Relaxed crystal structures

Ca7Sn16TcO32 (Cm), relaxed in r2SCAN:
{"group": "Cm", "cell": {"a": 14.642, "b": 12.561, "c": 11.854, "beta": 128.1}, "sites": [["Ca", "2a", 0, 0, 0], ["Ca", "2a", 0.2096, 0, 0.9206], ["Ca", "2a", 0.4985, 0, 0.9992], ["Ca", "4b", 0.0375, 0.2508, 0.42], ["Ca", "4b", 0.3275, 0.2499, 0.4998], ["Sn", "2a", 0.1132, 0, 0.3554], ["Sn", "2a", 0.4702, 0, 0.5687], ["Sn", "2a", 0.6145, 0, 0.3549], ["Sn", "2a", 0.9676, 0, 0.5622], ["Sn", "4b", 0.07, 0.2514, 0.8562], ["Sn", "4b", 0.2682, 0.125, 0.7096], ["Sn", "4b", 0.2678, 0.3747, 0.2082], ["Sn", "4b", 0.2687, 0.1248, 0.2108], ["Sn", "4b", 0.2698, 0.3747, 0.7102], ["Sn", "4b", 0.4234, 0.2496, 0.0646], ["Tc", "2a", 0.7043, 0, 0.9109], ["O", "2a", 0.1528, 0, 0.6703], ["O", "2a", 0.192, 0, 0.2491], ["O", "2a", 0.3266, 0, 0.1626], ["O", "2a", 0.3738, 0, 0.7577], ["O", "2a", 0.6552, 0, 0.6725], ["O", "2a", 0.6951, 0, 0.2512], ["O", "2a", 0.8198, 0, 0.1505], ["O", "2a", 0.8755, 0, 0.7585], ["O", "4b", 0.1168, 0.3753, 0.9974], ["O", "4b", 0.1207, 0.1233, 0.9954], ["O", "4b", 0.1629, 0.2504, 0.6613], ["O", "4b", 0.202, 0.1269, 0.4948], ["O", "4b", 0.2024, 0.3734, 0.4951], ["O", "4b", 0.2117, 0.2499, 0.2594], ["O", "4b", 0.3343, 0.1232, 0.9243], ["O", "4b", 0.3353, 0.3772, 0.9246], ["O", "4b", 0.344, 0.2497, 0.17], ["O", "4b", 0.3841, 0.2496, 0.7485], ["O", "4b", 0.4173, 0.1266, 0.4266], ["O", "4b", 0.4175, 0.3739, 0.4218]]}

Ca7PtSn16O32 (P1), relaxed in r2SCAN:
{"group": "P1", "cell": {"a": 9.548, "b": 11.08, "c": 11.289, "alpha": 68.33, "beta": 111.78, "gamma": 69.78}, "sites": [["Pt", "1a", 0.055, 0.9472, 0.0191], ["Ca", "1a", 0.562, 0.2324, 0.8014], ["Ca", "1a", 0.4335, 0.2875, 0.2369], ["Ca", "1a", -0.0732, 0.5099, -0.0555], ["Ca", "1a", 0.0675, 0.4432, 0.5179], ["Ca", "1a", 0.5658, 0.7357, 0.2933], ["Ca", "1a", 0.4357, 0.7986, 0.7428], ["Ca", "1a", -0.0609, 0.0089, 0.4607], ["Sn", "1a", 0.7429, 0.1368, 0.6243], ["Sn", "1a", 0.7415, 0.3774, 0.3683], ["Sn", "1a", 0.7645, 0.4458, 0.6731], ["Sn", "1a", 0.2944, 0.5482, 0.3497], ["Sn", "1a", 0.2476, 0.3603, 0.8832], ["Sn", "1a", 0.25, 0.6134, 0.6394], ["Sn", "1a", 0.2195, 0.6898, 0.9234], ["Sn", "1a", 0.7099, 0.8385, 0.5474], ["Sn", "1a", 0.7578, 0.6203, 0.1265], ["Sn", "1a", 0.7602, 0.8685, 0.8774], ["Sn", "1a", 0.8097, 0.9026, 0.2051], ["Sn", "1a", 0.2818, 0.0361, 0.8406], ["Sn", "1a", 0.2735, 0.8476, 0.3979], ["Sn", "1a", 0.2325, 0.1176, 0.1215], ["Sn", "1a", 0.2066, 0.1971, 0.4054], ["Sn", "1a", 0.7099, 0.3347, 0.0525], ["O", "1a", 0.5447, 0.3622, 0.4061], ["O", "1a", 0.4223, 0.6757, 0.6279], ["O", "1a", 0.4425, 0.4095, 0.874], ["O", "1a", 0.5846, 0.6035, 0.1836], ["O", "1a", 0.4035, 0.6735, 0.3779], ["O", "1a", 0.7487, 0.2581, 0.7228], ["O", "1a", 0.3178, 0.4695, 0.5645], ["O", "1a", 0.8117, 0.4595, 0.5042], ["O", "1a", 0.0828, 0.547, 0.6581], ["O", "1a", 0.9593, 0.9004, 0.8468], ["O", "1a", 0.922, 0.6409, 0.0587], ["O", "1a", 0.0691, 0.8112, 0.4], ["O", "1a", 0.6843, 0.0492, 0.4886], ["O", "1a", 0.1827, 0.5038, 0.9601], ["O", "1a", 0.6887, 0.7929, 0.7347], ["O", "1a", 0.1737, 0.7666, 0.7037], ["O", "1a", 0.5696, 0.8591, 0.9304], ["O", "1a", 0.4123, 0.1696, 0.1087], ["O", "1a", 0.4368, 0.9235, 0.3611], ["O", "1a", 0.5888, 0.0942, 0.6957], ["O", "1a", 0.3133, 0.2192, 0.8044], ["O", "1a", 0.8319, 0.6924, 0.2729], ["O", "1a", 0.2806, -0.0328, 0.044], ["O", "1a", 0.8434, 0.9451, 1.0197], ["O", "1a", 0.0929, 0.0183, 0.1606], ["O", "1a", 0.9421, 0.3827, 0.3264], ["O", "1a", 0.9124, 0.1532, 0.5609], ["O", "1a", 0.0529, 0.3154, 0.8925], ["O", "1a", 0.675, 0.5516, -0.0211], ["O", "1a", 0.184, 1.0068, 0.4541], ["O", "1a", 0.6798, 0.2906, 0.2339], ["O", "1a", 0.1589, 0.2643, 0.1898]]}

Ca7Sn16WO32 (P1), relaxed in r2SCAN:
{"group": "P1", "cell": {"a": 9.598, "b": 11.245, "c": 11.203, "alpha": 67.75, "beta": 111.71, "gamma": 69.14}, "sites": [["W", "1a", -0.0726, 1.0536, -0.0145], ["Ca", "1a", 0.44, 0.2637, 0.7067], ["Ca", "1a", 0.5744, 0.1934, 0.2716], ["Ca", "1a", 0.0719, 0.4822, 0.0571], ["Ca", "1a", -0.0716, 0.5565, 0.481], ["Ca", "1a", 0.438, 0.7664, 0.1991], ["Ca", "1a", 0.5765, 0.6939, 0.7705], ["Ca", "1a", 0.0715, -0.0148, 0.553], ["Sn", "1a", 0.7589, 0.1234, 0.6317], ["Sn", "1a", 0.75, 0.375, 0.3739], ["Sn", "1a", 0.7174, 0.4519, 0.6672], ["Sn", "1a", 0.209, 0.6013, 0.2984], ["Sn", "1a", 0.2496, 0.3765, 0.8762], ["Sn", "1a", 0.25, 0.6269, 0.6249], ["Sn", "1a", 0.2911, 0.658, 0.9492], ["Sn", "1a", 0.7923, 0.801, 0.5912], ["Sn", "1a", 0.7524, 0.6239, 0.1264], ["Sn", "1a", 0.7578, 0.8711, 0.8818], ["Sn", "1a", 0.7241, 0.9534, 0.1729], ["Sn", "1a", 0.2063, 0.0926, 0.8087], ["Sn", "1a", 0.2449, 0.8808, 0.3729], ["Sn", "1a", 0.2444, 0.1302, 0.1238], ["Sn", "1a", 0.294, 0.1598, 0.455], ["Sn", "1a", 0.7743, 0.3019, 0.0762], ["O", "1a", 0.5866, 0.3082, 0.4012], ["O", "1a", 0.437, 0.64, 0.5709], ["O", "1a", 0.4146, 0.3973, 0.8106], ["O", "1a", 0.5543, 0.5815, 0.1361], ["O", "1a", 0.1448, 0.8326, 0.2072], ["O", "1a", 0.7057, 0.2521, 0.7271], ["O", "1a", 0.1762, 0.5538, 0.4802], ["O", "1a", 0.6778, 0.5193, 0.4481], ["O", "1a", 0.058, 0.6152, 0.6722], ["O", "1a", 0.9249, 0.9481, 0.8737], ["O", "1a", 0.9533, 0.6652, 0.1213], ["O", "1a", 0.0816, 0.8573, 0.4393], ["O", "1a", 0.8349, -0.0231, 0.5647], ["O", "1a", 0.3309, 0.4412, 1.0273], ["O", "1a", 0.8356, 0.7293, 0.8111], ["O", "1a", 0.3282, 0.6983, 0.7696], ["O", "1a", 0.5851, 0.8131, 0.8937], ["O", "1a", 0.4369, 0.1371, 0.0759], ["O", "1a", 0.4107, 0.8978, 0.3072], ["O", "1a", 0.5654, 0.0792, 0.6424], ["O", "1a", 0.1749, 0.3059, 0.7285], ["O", "1a", 0.6822, 0.7688, 0.198], ["O", "1a", 0.1407, 0.0662, -0.0248], ["O", "1a", 0.7056, 1.0162, 0.9583], ["O", "1a", 0.045, 0.1146, 0.1581], ["O", "1a", 0.9182, 0.4377, 0.3585], ["O", "1a", 0.9498, 0.1699, 0.6168], ["O", "1a", 0.0801, 0.3605, 0.9374], ["O", "1a", 0.8252, 0.4836, 0.0526], ["O", "1a", 0.3224, 0.9486, 0.5209], ["O", "1a", 0.8194, 0.2287, 0.3032], ["O", "1a", 0.3221, 0.1989, 0.2715]]}

Ca7Sn16TaO32 (P1), relaxed in r2SCANh:
{"group": "P1", "cell": {"a": 9.598, "b": 11.264, "c": 11.416, "alpha": 67.57, "beta": 112.06, "gamma": 68.88}, "sites": [["Ta", "1a", -0.0692, 1.0492, -0.0144], ["Ca", "1a", 0.4501, 0.263, 0.7074], ["Ca", "1a", 0.579, 0.1895, 0.2615], ["Ca", "1a", 0.0816, 0.4768, 0.0609], ["Ca", "1a", -0.0746, 0.5557, 0.4803], ["Ca", "1a", 0.4323, 0.7631, 0.1939], ["Ca", "1a", 0.572, 0.7001, 0.7701], ["Ca", "1a", 0.0681, -0.019, 0.5565], ["Sn", "1a", 0.7144, 0.1609, 0.5927], ["Sn", "1a", 0.7559, 0.3756, 0.3667], ["Sn", "1a", 0.7171, 0.4693, 0.6554], ["Sn", "1a", 0.2086, 0.5947, 0.3065], ["Sn", "1a", 0.2389, 0.3756, 0.8708], ["Sn", "1a", 0.2485, 0.6232, 0.6279], ["Sn", "1a", 0.2949, 0.6508, 0.949], ["Sn", "1a", 0.7856, 0.8071, 0.595], ["Sn", "1a", 0.7558, 0.625, 0.1249], ["Sn", "1a", 0.7558, 0.8739, 0.8775], ["Sn", "1a", 0.7121, 0.9491, 0.1631], ["Sn", "1a", 0.1991, 0.0922, 0.8049], ["Sn", "1a", 0.2422, 0.8773, 0.375], ["Sn", "1a", 0.2477, 0.1231, 0.128], ["Sn", "1a", 0.2843, 0.1594, 0.4444], ["Sn", "1a", 0.7811, 0.3087, 0.0862], ["O", "1a", 0.5705, 0.3305, 0.35], ["O", "1a", 0.4394, 0.6344, 0.5767], ["O", "1a", 0.4061, 0.3928, 0.8099], ["O", "1a", 0.5595, 0.5829, 0.1276], ["O", "1a", 0.1392, 0.8281, 0.2139], ["O", "1a", 0.7393, 0.2618, 0.8057], ["O", "1a", 0.1735, 0.5533, 0.4829], ["O", "1a", 0.6713, 0.5183, 0.4397], ["O", "1a", 0.049, 0.6183, 0.6672], ["O", "1a", 0.9321, 0.9383, 0.8925], ["O", "1a", 0.9535, 0.6648, 0.1215], ["O", "1a", 0.0818, 0.854, 0.4424], ["O", "1a", 0.817, -0.0113, 0.5526], ["O", "1a", 0.3248, 0.4387, 1.0174], ["O", "1a", 0.8407, 0.7273, 0.8152], ["O", "1a", 0.3287, 0.6931, 0.7707], ["O", "1a", 0.5898, 0.8106, 0.8977], ["O", "1a", 0.4313, 0.131, 0.0702], ["O", "1a", 0.4066, 0.8883, 0.3072], ["O", "1a", 0.5335, 0.067, 0.6493], ["O", "1a", 0.1627, 0.3063, 0.7271], ["O", "1a", 0.6751, 0.7713, 0.1936], ["O", "1a", 0.1402, 0.0592, -0.0192], ["O", "1a", 0.7054, 1.0168, 0.9603], ["O", "1a", 0.0437, 0.1135, 0.1581], ["O", "1a", 0.919, 0.444, 0.3545], ["O", "1a", 0.9531, 0.1748, 0.6035], ["O", "1a", 0.0786, 0.3549, 0.9412], ["O", "1a", 0.8317, 0.4817, 0.0542], ["O", "1a", 0.3198, 0.9444, 0.5183], ["O", "1a", 0.8432, 0.2224, 0.3081], ["O", "1a", 0.3355, 0.1855, 0.2732]]}

Ca7Sn16NbO32 (Cm), relaxed in r2SCAN:
{"group": "Cm", "cell": {"a": 14.575, "b": 12.537, "c": 11.808, "beta": 127.76}, "sites": [["Ca", "2a", 0, 0, 0], ["Ca", "2a", 0.2106, 0, 0.9252], ["Ca", "2a", 0.4998, 0, 0.9973], ["Ca", "4b", 0.0355, 0.2511, 0.4234], ["Ca", "4b", 0.3247, 0.2502, 0.5011], ["Sn", "2a", 0.1109, 0, 0.3576], ["Sn", "2a", 0.4658, 0, 0.5763], ["Sn", "2a", 0.6101, 0, 0.3541], ["Sn", "2a", 0.9661, 0, 0.5671], ["Sn", "4b", 0.0691, 0.2516, 0.8521], ["Sn", "4b", 0.2653, 0.3753, 0.7112], ["Sn", "4b", 0.2663, 0.1253, 0.7118], ["Sn", "4b", 0.2681, 0.1248, 0.2141], ["Sn", "4b", 0.2681, 0.3743, 0.2112], ["Sn", "4b", 0.4209, 0.2533, 0.0641], ["Nb", "2a", 0.7092, 0, 0.9234], ["O", "2a", 0.1515, 0, 0.6747], ["O", "2a", 0.1884, 0, 0.2491], ["O", "2a", 0.3272, 0, 0.1666], ["O", "2a", 0.3713, 0, 0.7584], ["O", "2a", 0.6532, 0, 0.6825], ["O", "2a", 0.6913, 0, 0.2485], ["O", "2a", 0.819, 0, 0.1492], ["O", "2a", 0.8722, 0, 0.7593], ["O", "4b", 0.1219, 0.1249, 0.998], ["O", "4b", 0.1246, 0.3806, 0.9935], ["O", "4b", 0.1599, 0.2498, 0.6645], ["O", "4b", 0.1979, 0.3741, 0.496], ["O", "4b", 0.1995, 0.1274, 0.4966], ["O", "4b", 0.2082, 0.2512, 0.2591], ["O", "4b", 0.3266, 0.382, 0.9249], ["O", "4b", 0.3347, 0.1242, 0.928], ["O", "4b", 0.3463, 0.2495, 0.175], ["O", "4b", 0.3817, 0.2504, 0.752], ["O", "4b", 0.4145, 0.1279, 0.4293], ["O", "4b", 0.4156, 0.3751, 0.424]]}

Ca7Sn16NbO32 (Cm), relaxed in r2SCANh:
{"group": "Cm", "cell": {"a": 14.566, "b": 12.493, "c": 11.79, "beta": 127.84}, "sites": [["Ca", "2a", 0, 0, 0], ["Ca", "2a", 0.2098, 0, 0.9233], ["Ca", "2a", 0.5001, 0, 0.9975], ["Ca", "4b", 0.036, 0.251, 0.4216], ["Ca", "4b", 0.326, 0.2501, 0.5012], ["Sn", "2a", 0.1124, 0, 0.3572], ["Sn", "2a", 0.4666, 0, 0.5738], ["Sn", "2a", 0.6117, 0, 0.354], ["Sn", "2a", 0.9669, 0, 0.5655], ["Sn", "4b", 0.0687, 0.2515, 0.8525], ["Sn", "4b", 0.2655, 0.3753, 0.7104], ["Sn", "4b", 0.2665, 0.1253, 0.711], ["Sn", "4b", 0.2683, 0.1248, 0.2131], ["Sn", "4b", 0.2685, 0.3743, 0.2106], ["Sn", "4b", 0.4202, 0.2529, 0.063], ["Nb", "2a", 0.7098, 0, 0.9232], ["O", "2a", 0.1515, 0, 0.6725], ["O", "2a", 0.19, 0, 0.2495], ["O", "2a", 0.326, 0, 0.1646], ["O", "2a", 0.3714, 0, 0.7587], ["O", "2a", 0.6529, 0, 0.6795], ["O", "2a", 0.6927, 0, 0.2492], ["O", "2a", 0.8192, 0, 0.1502], ["O", "2a", 0.8721, 0, 0.7592], ["O", "4b", 0.1216, 0.1252, 0.9978], ["O", "4b", 0.1245, 0.3801, 0.9937], ["O", "4b", 0.1605, 0.2498, 0.6626], ["O", "4b", 0.1993, 0.3744, 0.4958], ["O", "4b", 0.2007, 0.127, 0.4964], ["O", "4b", 0.2097, 0.2512, 0.2592], ["O", "4b", 0.3269, 0.3813, 0.9236], ["O", "4b", 0.3338, 0.1245, 0.9263], ["O", "4b", 0.3453, 0.2496, 0.1729], ["O", "4b", 0.3821, 0.2503, 0.7523], ["O", "4b", 0.4152, 0.1275, 0.4275], ["O", "4b", 0.4162, 0.3752, 0.4228]]}

Ca7Sn16IrO32 (P1), relaxed in r2SCAN:
{"group": "P1", "cell": {"a": 9.565, "b": 11.143, "c": 11.264, "alpha": 68.13, "beta": 111.75, "gamma": 69.49}, "sites": [["Ir", "1a", -0.0525, 1.0408, -0.0103], ["Ca", "1a", 0.4335, 0.2622, 0.7051], ["Ca", "1a", 0.5694, 0.1933, 0.2637], ["Ca", "1a", 0.0739, 0.4823, 0.058], ["Ca", "1a", -0.0727, 0.5539, 0.4827], ["Ca", "1a", 0.4315, 0.7665, 0.1972], ["Ca", "1a", 0.5702, 0.7017, 0.7659], ["Ca", "1a", 0.0661, -0.0148, 0.5483], ["Sn", "1a", 0.737, 0.1385, 0.6143], ["Sn", "1a", 0.7478, 0.3789, 0.3666], ["Sn", "1a", 0.7079, 0.4474, 0.6558], ["Sn", "1a", 0.2195, 0.5735, 0.3134], ["Sn", "1a", 0.2443, 0.375, 0.8752], ["Sn", "1a", 0.2531, 0.6218, 0.6292], ["Sn", "1a", 0.2898, 0.6584, 0.9487], ["Sn", "1a", 0.7932, 0.7991, 0.5966], ["Sn", "1a", 0.7502, 0.6298, 0.1212], ["Sn", "1a", 0.7634, 0.875, 0.8812], ["Sn", "1a", 0.7177, 0.9542, 0.1625], ["Sn", "1a", 0.1958, 0.0928, 0.8007], ["Sn", "1a", 0.25, 0.8688, 0.375], ["Sn", "1a", 0.2417, 0.1266, 0.1242], ["Sn", "1a", 0.2918, 0.1576, 0.4537], ["Sn", "1a", 0.7818, 0.3022, 0.0814], ["O", "1a", 0.5808, 0.3127, 0.3829], ["O", "1a", 0.4462, 0.6358, 0.584], ["O", "1a", 0.4129, 0.3941, 0.8134], ["O", "1a", 0.5551, 0.5831, 0.1302], ["O", "1a", 0.1998, 0.7819, 0.2423], ["O", "1a", 0.6269, 0.3009, 0.6533], ["O", "1a", 0.1778, 0.5463, 0.4877], ["O", "1a", 0.674, 0.5256, 0.4378], ["O", "1a", 0.0565, 0.6138, 0.6743], ["O", "1a", 0.9133, 0.9631, 0.8519], ["O", "1a", 0.9471, 0.6738, 0.1145], ["O", "1a", 0.0843, 0.8492, 0.4413], ["O", "1a", 0.8242, -0.017, 0.5551], ["O", "1a", 0.3274, 0.4413, 1.0245], ["O", "1a", 0.8392, 0.7282, 0.8134], ["O", "1a", 0.3249, 0.7002, 0.7694], ["O", "1a", 0.5875, 0.8189, 0.8938], ["O", "1a", 0.4329, 0.1355, 0.0722], ["O", "1a", 0.4119, 0.8988, 0.3083], ["O", "1a", 0.5627, 0.0722, 0.6411], ["O", "1a", 0.1673, 0.3053, 0.7275], ["O", "1a", 0.6812, 0.7734, 0.1964], ["O", "1a", 0.1585, 0.0503, -0.0164], ["O", "1a", 0.7137, 1.0229, 0.9583], ["O", "1a", 0.0422, 0.1019, 0.1573], ["O", "1a", 0.9148, 0.4448, 0.3489], ["O", "1a", 0.936, 0.18, 0.6079], ["O", "1a", 0.0791, 0.3553, 0.9417], ["O", "1a", 0.8205, 0.4865, 0.0462], ["O", "1a", 0.3186, 0.9467, 0.5173], ["O", "1a", 0.8264, 0.2268, 0.3024], ["O", "1a", 0.3166, 0.1997, 0.2685]]}

Ca7Sn16ReO32 (Cm), relaxed in r2SCAN:
{"group": "Cm", "cell": {"a": 14.522, "b": 12.526, "c": 11.762, "beta": 127.47}, "sites": [["Ca", "2a", 0, 0, 0], ["Ca", "2a", 0.2122, 0, 0.93], ["Ca", "2a", 0.5009, 0, 0.9961], ["Ca", "4b", 0.0326, 0.2511, 0.4272], ["Ca", "4b", 0.3205, 0.251, 0.5016], ["Sn", "2a", 0.1078, 0, 0.3596], ["Sn", "2a", 0.4641, 0, 0.5848], ["Sn", "2a", 0.6043, 0, 0.3532], ["Sn", "2a", 0.9646, 0, 0.5723], ["Sn", "4b", 0.0675, 0.2519, 0.849], ["Sn", "4b", 0.2601, 0.3759, 0.7121], ["Sn", "4b", 0.2644, 0.1256, 0.7143], ["Sn", "4b", 0.2667, 0.1248, 0.2171], ["Sn", "4b", 0.2674, 0.3745, 0.2133], ["Sn", "4b", 0.4182, 0.2565, 0.0648], ["Re", "2a", 0.7134, 0, 0.932], ["O", "2a", 0.1506, 0, 0.6795], ["O", "2a", 0.1841, 0, 0.2486], ["O", "2a", 0.3267, 0, 0.1707], ["O", "2a", 0.3691, 0, 0.7594], ["O", "2a", 0.6498, 0, 0.6899], ["O", "2a", 0.6851, 0, 0.246], ["O", "2a", 0.818, 0, 0.1483], ["O", "2a", 0.8687, 0, 0.7608], ["O", "4b", 0.1222, 0.1259, 0.9993], ["O", "4b", 0.1309, 0.3847, 0.9893], ["O", "4b", 0.1567, 0.2485, 0.6682], ["O", "4b", 0.1926, 0.3745, 0.4967], ["O", "4b", 0.1966, 0.1276, 0.4985], ["O", "4b", 0.2041, 0.2521, 0.2581], ["O", "4b", 0.3163, 0.3858, 0.9242], ["O", "4b", 0.3358, 0.1249, 0.9322], ["O", "4b", 0.3482, 0.2482, 0.1802], ["O", "4b", 0.3786, 0.2513, 0.7544], ["O", "4b", 0.4106, 0.1287, 0.4327], ["O", "4b", 0.4129, 0.3759, 0.4273]]}

Ca7PdSn16O32 (Cm), relaxed in r2SCAN:
{"group": "Cm", "cell": {"a": 14.554, "b": 12.554, "c": 11.798, "beta": 127.66}, "sites": [["Ca", "2a", 0, 0, 0], ["Ca", "2a", 0.2117, 0, 0.9233], ["Ca", "2a", 0.5025, 0, 0.9962], ["Ca", "4b", 0.0379, 0.2512, 0.4227], ["Ca", "4b", 0.3269, 0.251, 0.5004], ["Pd", "2a", 0.721, 0, 0.9325], ["Sn", "2a", 0.1133, 0, 0.3578], ["Sn", "2a", 0.468, 0, 0.5711], ["Sn", "2a", 0.6134, 0, 0.3549], ["Sn", "2a", 0.9677, 0, 0.5652], ["Sn", "4b", 0.0706, 0.2503, 0.8535], ["Sn", "4b", 0.2667, 0.3757, 0.7117], ["Sn", "4b", 0.2693, 0.1248, 0.2124], ["Sn", "4b", 0.2686, 0.1254, 0.7111], ["Sn", "4b", 0.2703, 0.3746, 0.2093], ["Sn", "4b", 0.4241, 0.2504, 0.0646], ["O", "2a", 0.1533, 0, 0.673], ["O", "2a", 0.1908, 0, 0.249], ["O", "2a", 0.3281, 0, 0.1645], ["O", "2a", 0.3737, 0, 0.7572], ["O", "2a", 0.6521, 0, 0.6743], ["O", "2a", 0.6933, 0, 0.2471], ["O", "2a", 0.8306, 0, 0.1616], ["O", "2a", 0.8735, 0, 0.7591], ["O", "4b", 0.1225, 0.124, 0.9969], ["O", "4b", 0.1254, 0.3783, 0.9938], ["O", "4b", 0.1618, 0.2497, 0.664], ["O", "4b", 0.2008, 0.3738, 0.4962], ["O", "4b", 0.202, 0.1275, 0.4961], ["O", "4b", 0.2107, 0.2514, 0.2583], ["O", "4b", 0.3336, 0.3789, 0.9272], ["O", "4b", 0.3361, 0.1232, 0.9265], ["O", "4b", 0.3481, 0.249, 0.1738], ["O", "4b", 0.3835, 0.2508, 0.7511], ["O", "4b", 0.416, 0.1272, 0.4272], ["O", "4b", 0.4173, 0.3742, 0.4238]]}

Ca7AuSn16O32 (Cm), relaxed in r2SCAN:
{"group": "Cm", "cell": {"a": 14.719, "b": 12.609, "c": 11.792, "beta": 128.25}, "sites": [["Ca", "2a", 0, 0, 0], ["Ca", "2a", 0.206, 0, 0.9216], ["Ca", "2a", 0.4886, 0, 0.0022], ["Ca", "4b", 0.1712, 0.2516, 0.5014], ["Ca", "4b", 0.3835, 0.2501, 0.425], ["Au", "2a", 0.6925, 0, 0.9131], ["Sn", "2a", 0.0905, 0, 0.5616], ["Sn", "2a", 0.2387, 0, 0.3591], ["Sn", "2a", 0.5985, 0, 0.5751], ["Sn", "2a", 0.7345, 0, 0.3508], ["Sn", "4b", 0.14, 0.2375, 0.078], ["Sn", "4b", 0.2857, 0.2583, 0.8631], ["Sn", "4b", 0.4358, 0.1243, 0.2133], ["Sn", "4b", 0.4366, 0.3754, 0.7101], ["Sn", "4b", 0.4391, 0.1274, 0.7217], ["Sn", "4b", 0.4417, 0.3725, 0.2058], ["O", "2a", 0.0134, 0, 0.6704], ["O", "2a", 0.0588, 0, 0.2591], ["O", "2a", 0.3306, 0, 0.1696], ["O", "2a", 0.3767, 0, 0.7571], ["O", "2a", 0.529, 0, 0.7], ["O", "2a", 0.551, 0, 0.252], ["O", "2a", 0.8312, 0, 0.1328], ["O", "2a", 0.8781, 0, 0.7556], ["O", "4b", 0.0015, 0.1248, 0.4193], ["O", "4b", 0.0053, 0.3734, 0.4314], ["O", "4b", 0.0466, 0.2563, 0.2629], ["O", "4b", 0.0633, 0.3628, 0.9437], ["O", "4b", 0.0852, 0.121, 0.9261], ["O", "4b", 0.2911, 0.3735, 0.4919], ["O", "4b", 0.2957, 0.1255, 0.4991], ["O", "4b", 0.3239, 0.2535, 0.1703], ["O", "4b", 0.3521, 0.2534, 0.74], ["O", "4b", 0.3614, 0.1221, 0.9943], ["O", "4b", 0.4114, 0.3595, 0.0125], ["O", "4b", 0.4973, 0.2489, 0.6696]]}
